Relaxed structures: Pmc21 AlGaN2(010) [wurtzite (10-10)] on R-3c TeO3(01-12)

3 cells of AlGaN2(010) on 2 of TeO3(01-12), with [001] along [01-1-1]; the film is strained by +3.6% and +1.8% in the plane and −1.7% along its normal. The learned potential PET-MAD placed the film on the substrate, for up to three pairs of terminations. DFT then relaxed up to 6 Å on each side of the interface, with the rest of the substrate held and the rest of the film rigid, and the same atoms of each slab alone.

The interface (24 Al, 24 Ga, 48 N, 72 O and 24 Te atoms), relaxed in r2SCAN+rVV10:
192
Lattice="0 5.1811 0 -9.7661 0 0 0 0 56" pbc="T T F"
O -7.958 4.127 7.053
O -3.075 4.127 7.053
O -6.298 2.418 8.224
O -1.415 2.418 8.224
O -5.63 5.045 8.326
O -0.747 5.045 8.326
Te -7.312 4.055 8.727
Te -2.429 4.055 8.727
Te -4.897 1.45 9.076
Te -0.014 1.45 9.076
O -8.118 0.573 9.361
O -3.235 0.573 9.361
O -8.855 3.06 9.456
O -3.972 3.06 9.456
O -6.631 3.898 10.594
O -1.748 3.898 10.594
O -5.68 1.294 10.76
O -0.796 1.294 10.76
O -8.198 2.102 11.936
O -3.315 2.102 11.936
O -8.91 4.711 11.919
O -4.027 4.711 11.919
Te -7.322 3.747 12.429
Te -2.439 3.747 12.429
Te -9.762 1.151 12.508
Te -4.879 1.151 12.508
O -6.447 0.186 12.984
O -1.564 0.186 12.984
O -5.761 2.777 12.984
O -0.877 2.777 12.984
O -9.08 1.013 14.259
O -4.196 1.013 14.259
O -8.011 3.604 14.259
O -3.128 3.604 14.259
O -6.447 1.84 15.534
O -1.564 1.84 15.534
O -5.761 4.431 15.534
O -0.877 4.431 15.534
Te -4.883 0.869 16.033
Te 0 0.869 16.033
Te -7.325 3.459 16.033
Te -2.442 3.459 16.033
O -8.889 2.487 16.532
O -4.005 2.487 16.532
O -8.202 5.078 16.532
O -3.319 5.078 16.532
O -5.57 0.724 17.807
O -0.686 0.724 17.807
O -6.638 3.314 17.807
O -1.755 3.314 17.807
O -8.202 1.551 19.082
O -3.319 1.551 19.082
O -8.889 4.141 19.082
O -4.005 4.141 19.082
Te -4.883 0.579 19.581
Te 0 0.579 19.581
Te -7.325 3.17 19.581
Te -2.442 3.17 19.581
O -5.761 2.198 20.08
O -0.877 2.198 20.08
O -6.447 4.788 20.08
O -1.564 4.788 20.08
O -9.08 0.434 21.355
O -4.196 0.434 21.355
O -8.011 3.025 21.355
O -3.128 3.025 21.355
O -6.447 1.261 22.63
O -1.564 1.261 22.63
O -5.761 3.852 22.63
O -0.877 3.852 22.63
Te -9.763 0.287 23.138
Te -4.885 0.292 23.113
Te -7.315 2.879 23.166
Te -2.438 2.884 23.156
O -8.915 1.933 23.613
O -4.026 1.927 23.604
O -8.193 4.508 23.647
O -3.309 4.524 23.618
O -0.662 0.079 24.937
O -5.65 0.187 24.866
O -6.601 2.8 24.958
O -1.734 2.763 24.965
O -3.27 0.851 25.943
O -8.099 0.985 25.923
O -4.1 3.435 25.946
O -8.821 3.497 26.259
Te -4.817 5.064 26.537
Te -9.595 0.024 26.669
Te -2.517 2.448 26.701
Te -7.269 2.485 26.761
O -0.753 1.602 27.161
O -5.727 1.454 27.268
O -6.332 4.077 27.329
O -1.238 4.259 27.586
O -3.926 5.01 28.15
O -8.594 0.216 28.226
N -7.692 2.424 29.223
Ga -1.232 4.218 29.542
Ga -7.792 4.318 29.512
N -1.234 2.31 29.731
Ga -4.472 4.247 29.7
N -4.441 2.359 29.756
Al -9.314 1.598 30.099
Al -6.12 1.706 30.188
Al -2.848 1.621 30.36
N -6.168 4.993 30.357
N -9.416 4.913 30.476
N -2.798 4.93 30.471
N -9.342 2.3 32.025
N -6.155 2.34 32.047
Al -6.147 4.263 32.12
N -2.849 2.318 32.177
Al -9.384 4.214 32.167
Al -2.838 4.233 32.19
Ga -7.751 1.629 32.968
Ga -4.521 1.647 32.971
Ga -1.19 1.623 32.972
N -7.752 4.831 32.972
N -4.508 4.834 32.95
N -1.222 4.824 33
Ga -7.748 4.221 34.812
Ga -4.492 4.221 34.812
Ga -1.237 4.221 34.812
N -7.747 2.229 34.856
N -4.492 2.229 34.856
N -1.237 2.229 34.856
Al -9.375 1.634 35.681
Al -6.12 1.634 35.681
Al -2.865 1.634 35.681
N -9.375 4.9 35.701
N -6.12 4.9 35.701
N -2.865 4.9 35.701
N -9.375 2.309 37.447
N -6.12 2.309 37.447
N -2.865 2.309 37.447
Al -9.375 4.224 37.467
Al -6.12 4.224 37.467
Al -2.865 4.224 37.467
Ga -7.748 1.63 38.337
Ga -4.492 1.63 38.337
Ga -1.237 1.63 38.337
N -7.747 4.819 38.292
N -4.492 4.819 38.292
N -1.237 4.819 38.292
N -7.747 2.229 40.201
N -4.492 2.229 40.201
N -1.237 2.229 40.201
Ga -7.748 4.221 40.157
Ga -4.492 4.221 40.157
Ga -1.237 4.221 40.157
Al -9.375 1.634 41.026
Al -6.12 1.634 41.026
Al -2.865 1.634 41.026
N -9.375 4.9 41.047
N -6.12 4.9 41.047
N -2.865 4.9 41.047
N -9.375 2.309 42.792
N -6.12 2.309 42.792
N -2.865 2.309 42.792
Al -9.375 4.224 42.812
Al -6.12 4.224 42.812
Al -2.865 4.224 42.812
N -7.747 4.819 43.638
N -4.492 4.819 43.638
N -1.237 4.819 43.638
Ga -7.748 1.63 43.682
Ga -4.492 1.63 43.682
Ga -1.237 1.63 43.682
Ga -7.749 4.241 45.511
Ga -4.494 4.241 45.511
Ga -1.238 4.241 45.511
N -7.747 2.239 45.55
N -4.492 2.239 45.55
N -1.237 2.239 45.55
Al -9.375 1.624 46.321
Al -6.119 1.624 46.321
Al -2.864 1.624 46.321
N -9.376 4.895 46.379
N -6.121 4.895 46.379
N -2.866 4.895 46.379
N -9.376 2.323 48.152
N -6.12 2.323 48.152
N -2.865 2.323 48.152
Al -9.373 4.251 48.225
Al -6.118 4.251 48.225
Al -2.863 4.251 48.225
Ga -7.748 1.476 48.739
Ga -4.493 1.476 48.739
Ga -1.237 1.476 48.739
N -7.746 4.843 48.911
N -4.491 4.843 48.911
N -1.235 4.843 48.911

The strained slab of Pmc21 AlGaN2(010) [wurtzite (10-10)] alone (24 Al, 24 Ga and 48 N atoms), relaxed in r2SCAN+rVV10:
96
Lattice="0 5.1811 0 -9.7661 0 0 0 0 33.6" pbc="T T F"
N -7.729 2.264 7.142
N -4.474 2.263 7.142
N -1.219 2.264 7.142
Ga -7.729 4.076 7.302
Ga -4.474 4.075 7.302
Ga -1.219 4.076 7.302
Al -9.357 1.668 7.816
Al -6.102 1.668 7.816
Al -2.846 1.668 7.816
N -9.357 4.921 7.892
N -6.102 4.921 7.892
N -2.846 4.921 7.892
N -9.357 2.306 9.671
N -6.102 2.306 9.671
N -2.846 2.306 9.671
Al -9.357 4.216 9.718
Al -6.102 4.216 9.717
Al -2.847 4.216 9.717
Ga -1.219 1.65 10.532
Ga -7.73 1.65 10.532
Ga -4.474 1.65 10.532
N -7.729 4.83 10.497
N -4.474 4.83 10.497
N -1.219 4.83 10.497
N -7.729 2.234 12.408
N -4.474 2.234 12.408
N -1.218 2.234 12.408
Ga -7.729 4.226 12.364
Ga -4.474 4.226 12.364
Ga -1.219 4.226 12.364
Al -9.357 1.639 13.233
Al -6.101 1.639 13.233
Al -2.846 1.639 13.233
N -9.357 4.904 13.253
N -6.101 4.904 13.253
N -2.846 4.904 13.253
N -9.357 2.313 14.999
N -6.101 2.313 14.999
N -2.846 2.313 14.999
Al -9.357 4.229 15.019
Al -6.101 4.229 15.019
Al -2.846 4.229 15.019
N -7.729 4.824 15.844
N -4.474 4.824 15.844
N -1.218 4.824 15.844
Ga -7.729 1.635 15.888
Ga -4.474 1.635 15.888
Ga -1.219 1.635 15.888
Ga -7.729 4.226 17.709
Ga -4.474 4.226 17.709
Ga -1.219 4.226 17.709
N -7.729 2.234 17.753
N -4.474 2.234 17.753
N -1.218 2.234 17.753
Al -9.357 1.639 18.578
Al -6.101 1.639 18.578
Al -2.846 1.639 18.578
N -9.357 4.904 18.599
N -6.101 4.904 18.599
N -2.846 4.904 18.599
N -9.357 2.313 20.345
N -6.101 2.313 20.345
N -2.846 2.313 20.345
Al -9.357 4.229 20.364
Al -6.101 4.229 20.364
Al -2.846 4.229 20.364
Ga -7.729 1.635 21.234
Ga -4.474 1.635 21.234
Ga -1.219 1.635 21.234
N -7.729 4.824 21.19
N -4.474 4.824 21.19
N -1.218 4.824 21.19
N -7.729 2.244 23.102
N -4.474 2.244 23.102
N -1.218 2.244 23.102
Ga -7.731 4.245 23.062
Ga -4.475 4.245 23.062
Ga -1.22 4.245 23.062
Al -9.356 1.629 23.873
Al -6.101 1.629 23.873
Al -2.846 1.629 23.873
N -9.358 4.9 23.931
N -6.103 4.9 23.931
N -2.847 4.9 23.931
N -9.357 2.328 25.704
N -6.102 2.328 25.704
N -2.846 2.328 25.704
Al -9.355 4.256 25.777
Al -6.1 4.256 25.777
Al -2.844 4.256 25.777
Ga -7.729 1.48 26.291
Ga -4.474 1.48 26.291
Ga -1.219 1.48 26.291
N -7.728 4.848 26.463
N -4.472 4.848 26.463
N -1.217 4.848 26.463
